Relaxed crystal structures

TlHg2AsBr2 (I-42d), relaxed in r2SCAN+rVV10:
{"group": "I-42d", "cell": {"a": 9.462, "c": 8.291}, "sites": [["As", "4a", 0, 0, 0], ["Tl", "4b", 0, 0, 0.5], ["Hg", "8d", 0.9841, 0.25, 0.125], ["Br", "8d", 0.3167, 0.25, 0.125]]}

NaHg2AsBr2 (I-42d), relaxed in r2SCAN+rVV10:
{"group": "I-42d", "cell": {"a": 8.679, "c": 9.862}, "sites": [["As", "4a", 0, 0, 0], ["Na", "4b", 0, 0, 0.5], ["Hg", "8d", 0.9775, 0.25, 0.125], ["Br", "8d", 0.3565, 0.25, 0.125]]}

Hg2As2PI (C2/c), relaxed in r2SCAN+rVV10:
{"group": "C2/c", "cell": {"a": 8.223, "b": 9.364, "c": 8.065, "beta": 97.41}, "sites": [["Hg", "8f", 0.2829, 0.1411, 0.8385], ["P", "4e", 0, 0.1949, 0.25], ["As", "8f", 0.1267, 0.0591, 0.474], ["I", "4e", 0, 0.6306, 0.25]]}

Hg2As2PBr (C2/c), relaxed in r2SCAN+rVV10:
{"group": "C2/c", "cell": {"a": 7.991, "b": 9.168, "c": 8.067, "beta": 98.63}, "sites": [["Hg", "8f", 0.286, 0.1387, 0.8429], ["P", "4e", 0, 0.1959, 0.25], ["As", "8f", 0.1304, 0.0616, 0.4783], ["Br", "4e", 0, 0.6327, 0.25]]}

Hg2As3Cl (C2/c), relaxed in r2SCAN:
{"group": "C2/c", "cell": {"a": 8.027, "b": 9.278, "c": 8.291, "beta": 99.63}, "sites": [["Hg", "8f", 0.2771, 0.1337, 0.845], ["As", "4e", 0, 0.2036, 0.25], ["As", "8f", 0.1309, 0.0609, 0.4845], ["Cl", "4e", 0, 0.6385, 0.25]]}
